Relaxed surfaces of PtHg (P4/n)

Miller indices refer to the conventional cell with roughly a = 6.2 Å, c = 12.6 Å. A slab's termination, or an adsorbate's site, needn't be the most stable one. Unless it was free, the lattice is the bulk crystal's, which may come from another functional.

A (001) slab (12 Hg and 12 Pt atoms), relaxed in r2SCAN:
24
Lattice="6.2639 0 0 0 6.2639 0 0 0 26.5938" pbc="T T F"
Hg 3.432 1.758 7.034
Hg 3.355 4.51 7.031
Pt 3.396 0 9.038
Hg 1.224 1.138 10.096
Hg 2.265 4.121 10.147
Hg 5.569 5.126 10.093
Hg 4.523 2.142 10.153
Pt 3.397 -0.001 12.027
Pt 5.922 1.269 12.364
Pt 2.107 2.518 12.356
Pt 4.688 3.749 12.358
Pt 0.871 4.996 12.362
Pt 1.556 0.617 14.236
Pt 4.003 1.864 14.231
Pt 2.79 4.401 14.229
Pt 5.239 5.65 14.238
Pt 0.265 3.131 14.567
Hg 5.397 0.989 16.447
Hg 1.391 5.274 16.441
Hg 2.438 1.994 16.5
Hg 4.355 4.27 16.497
Pt 0.264 3.132 17.556
Hg 0.223 1.378 19.563
Hg 0.3 4.89 19.56

A (001) slab (12 Hg and 12 Pt atoms), relaxed in r2SCAN with the first 10 atoms held:
24
Lattice="6.2639 0 0 0 6.2639 0 0 0 25.0784" pbc="T T F"
Pt 3.132 0 12.207
Pt 5.653 1.265 12.33
Pt 1.867 2.521 12.33
Pt 4.397 3.742 12.33
Pt 0.61 4.999 12.33
Pt 1.265 0.61 14.264
Pt 3.742 1.867 14.264
Pt 2.521 4.397 14.264
Pt 4.999 5.653 14.264
Pt 0 3.132 14.386
Hg 1.38 1.608 7.112
Hg 4.74 1.752 7.112
Hg 1.524 4.512 7.112
Hg 4.884 4.656 7.112
Pt 3.132 0 8.5
Hg 1.134 0.949 10.196
Hg 4.081 1.998 10.196
Hg 2.182 4.266 10.196
Hg 5.13 5.314 10.196
Hg 5.262 1.083 16.435
Hg 2.048 2.13 16.435
Hg 4.215 4.133 16.435
Hg 1.001 5.18 16.435
Pt 0 3.132 17.829

A (110) slab (36 Hg and 36 Pt atoms), relaxed in r2SCAN:
72
Lattice="8.8585 0 0 0 12.3738 0 0 0 27.5077" pbc="T T F"
Hg 6.781 0.284 6.488
Hg 2.338 11.74 6.56
Hg 2.093 8.842 6.712
Pt 4.544 0.077 8.081
Pt 0.097 12.19 8.126
Hg 8.843 2.948 8.388
Pt 2.304 1.472 8.575
Hg 4.625 9.073 8.592
Pt 6.742 10.769 8.615
Hg 4.62 2.827 8.939
Hg 4.448 5.941 9.003
Hg 0.063 6.086 9.027
Pt 2.302 7.639 9.157
Pt 6.75 4.472 9.291
Hg 0.169 9.427 9.28
Pt 6.782 1.07 9.419
Pt 2.334 11.271 9.479
Pt 4.856 11.258 10.437
Pt 0.461 1.027 10.488
Pt 7.588 11.337 11.146
Pt 3.138 0.958 11.185
Hg 6.612 6.13 11.387
Hg 2.225 6.207 11.445
Hg 2.905 9.118 11.425
Hg 1.571 3.253 11.529
Hg 7.363 3.106 11.556
Hg 5.935 9.129 11.692
Pt 5.766 0.938 11.984
Pt 1.333 11.259 12.011
Hg 4.305 3.063 12.91
Hg 8.779 9.111 12.891
Pt 3.96 11.282 12.94
Pt 8.381 0.897 12.96
Hg 8.821 6.059 13.741
Pt 2.215 0.97 13.754
Pt 2.215 4.7 13.754
Hg 4.467 6.059 13.767
Pt 6.644 7.537 13.754
Pt 6.644 11.223 13.754
Pt 4.906 0.897 14.548
Hg 0.124 3.063 14.598
Hg 4.509 9.111 14.617
Pt 0.47 11.282 14.568
Pt 7.521 0.938 15.524
Pt 3.096 11.259 15.496
Hg 7.353 9.129 15.816
Hg 5.925 3.106 15.952
Hg 2.858 3.253 15.979
Hg 6.675 6.13 16.12
Hg 2.204 6.207 16.063
Hg 1.524 9.118 16.083
Pt 1.291 0.958 16.322
Pt 5.7 11.337 16.362
Pt 3.968 1.027 17.02
Pt 8.431 11.258 17.07
Pt 2.095 11.271 18.029
Pt 6.505 1.07 18.088
Pt 6.537 4.472 18.217
Hg 4.26 9.427 18.228
Pt 2.127 7.639 18.351
Hg 8.84 5.941 18.504
Hg 4.366 6.086 18.481
Hg 8.668 2.827 18.569
Pt 2.126 1.472 18.933
Hg 8.663 9.073 18.916
Pt 6.545 10.769 18.893
Hg 4.444 2.948 19.119
Pt 8.744 0.077 19.427
Pt 4.332 12.19 19.381
Hg 2.337 8.842 20.796
Hg 2.091 11.74 20.948
Hg 6.507 0.284 21.02

A (111) slab (36 Hg and 36 Pt atoms), relaxed in r2SCAN with the first 26 atoms held:
72
Lattice="8.8585 0 0 4.4292 13.1427 0 0 0 26.7304" pbc="T T F"
Hg 2.215 2.84 11.28
Hg 6.644 2.84 11.28
Pt 6.644 10.437 11.647
Hg 8.792 12.587 11.647
Pt 4.892 8.201 11.79
Hg 2.94 5.755 12.253
Hg 5.919 5.71 12.378
Pt 9.322 10.022 12.442
Pt 7.532 7.91 12.603
Pt 2.215 0.666 12.854
Hg 4.495 12.098 13.012
Pt 11.961 9.731 13.255
Hg 4.429 2.093 13.365
Hg 8.858 2.093 13.365
Pt 10.185 7.598 13.475
Hg 8.792 5.231 13.718
Pt 6.644 3.52 13.876
Pt 5.756 9.419 14.127
Pt 3.966 7.307 14.288
Hg 7.369 11.619 14.352
Hg 10.348 11.574 14.477
Pt 8.395 9.128 14.94
Hg 4.495 4.742 15.083
Pt 6.644 6.892 15.083
Hg 2.215 1.347 15.45
Hg 6.644 1.347 15.45
Hg 7.171 8.699 7.105
Hg 8.621 0.699 7.444
Pt 9.549 9.701 7.824
Hg 2.325 2.057 7.897
Pt 11.307 11.751 7.858
Hg 10.303 7.12 8.144
Hg 4.624 0.161 8.2
Pt 5.012 11.375 8.419
Pt 3.232 9.297 8.568
Pt 6.589 2.036 8.731
Hg 8.683 3.726 8.982
Hg 4.607 3.828 8.974
Pt 7.599 11.118 9.044
Hg 4.307 6.74 9.333
Pt 5.818 8.992 9.402
Pt 2.176 4.982 9.664
Pt 10.247 10.914 10.134
Pt 8.426 8.788 10.155
Hg 6.061 13.057 10.28
Hg 7.351 0.046 10.478
Hg 8.886 6.205 10.839
Pt 4.004 10.61 10.846
Pt 11.091 8.331 10.971
Pt 11.056 9.012 15.752
Pt 9.292 6.707 15.896
Hg 4.35 11.135 15.904
Hg 1.552 4.117 16.321
Hg 7.198 4.265 16.509
Pt 4.876 8.534 16.522
Pt 3.048 6.413 16.623
Pt 11.061 12.361 17.057
Pt 7.452 8.314 17.347
Hg 8.934 10.629 17.34
Pt 5.68 6.227 17.732
Hg 4.645 0.841 17.831
Hg 8.576 0.87 17.92
Pt 2.222 1.973 18.051
Pt 10.043 8.115 18.139
Pt 8.299 5.982 18.335
Hg 4.141 4.031 18.454
Hg 11.65 10.347 18.764
Pt 3.788 7.809 18.855
Hg 6.587 12.456 18.933
Pt 2.025 5.773 18.98
Hg 5.773 9.753 18.995
Hg 9.212 3.578 19.238

A (112) slab (36 Hg and 36 Pt atoms), relaxed in r2SCAN with the first 32 atoms held:
72
Lattice="8.8585 0 0 0 15.2179 0 0 0 25.156" pbc="T T F"
Pt 3.966 7.497 10.618
Hg 2.94 2.411 10.711
Hg 2.94 10.054 10.735
Hg 5.919 2.334 10.819
Hg 5.919 9.976 10.843
Hg 0 13.803 10.777
Hg 4.429 13.803 10.777
Pt 4.892 4.891 10.937
Pt 6.644 7.08 11.411
Pt 7.532 4.388 11.639
Pt 6.644 15.035 11.659
Hg 8.792 1.506 11.977
Hg 8.792 9.148 12
Pt 0.463 6.463 12.062
Pt 1.326 3.849 12.392
Hg 2.215 12.514 12.578
Hg 6.644 12.514 12.578
Pt 3.103 5.961 12.764
Pt 3.966 3.346 13.094
Hg 4.495 0.661 13.156
Hg 4.495 8.304 13.179
Pt 5.756 5.421 13.517
Pt 6.644 9.992 13.497
Pt 6.644 2.73 13.745
Pt 8.395 4.919 14.219
Hg 7.369 7.475 14.337
Hg 7.369 15.051 14.313
Hg 1.49 7.398 14.445
Hg 0 11.224 14.379
Hg 4.429 11.224 14.379
Hg 1.49 14.974 14.421
Pt 0.463 2.312 14.538
Hg 6.866 7.552 6.608
Hg 1.323 4.863 7.148
Hg 8.72 1.128 7.302
Hg 4.563 1.354 7.261
Pt 0.562 7.434 7.499
Pt 2.393 9.319 7.972
Pt 2.171 2.425 8.076
Pt 3.163 6.811 8.08
Hg 4.266 4.234 8.166
Hg 4.107 11.485 8.165
Pt 5.001 8.883 8.427
Hg 6.553 0.046 8.851
Pt 5.804 6.348 8.877
Hg 2.242 15.071 8.935
Hg 0.239 10.828 8.98
Pt 7.601 8.55 9.215
Pt 8.38 5.931 9.515
Hg 0.075 3.288 9.561
Pt 2.222 12.565 9.875
Pt 1.359 7.948 10.054
Pt 2.235 5.264 10.18
Pt 2.223 4.595 14.977
Pt 3.063 1.886 15.095
Pt 2.206 12.432 15.3
Pt 4.89 3.912 15.64
Hg 4.657 6.619 15.822
Pt 5.685 1.275 15.929
Hg 4.18 14.21 16.178
Pt 7.483 3.493 16.286
Hg 2.246 9.909 16.326
Hg 5.919 9.279 16.357
Pt 8.278 0.942 16.716
Pt 2.306 7.31 16.945
Hg 0.157 5.645 16.965
Hg 0.338 13.55 16.989
Pt 1.266 3.027 17.059
Pt 2.02 0.509 17.174
Pt 3.877 2.349 17.647
Hg 3.131 4.935 17.952
Hg 6.429 2.278 18.546
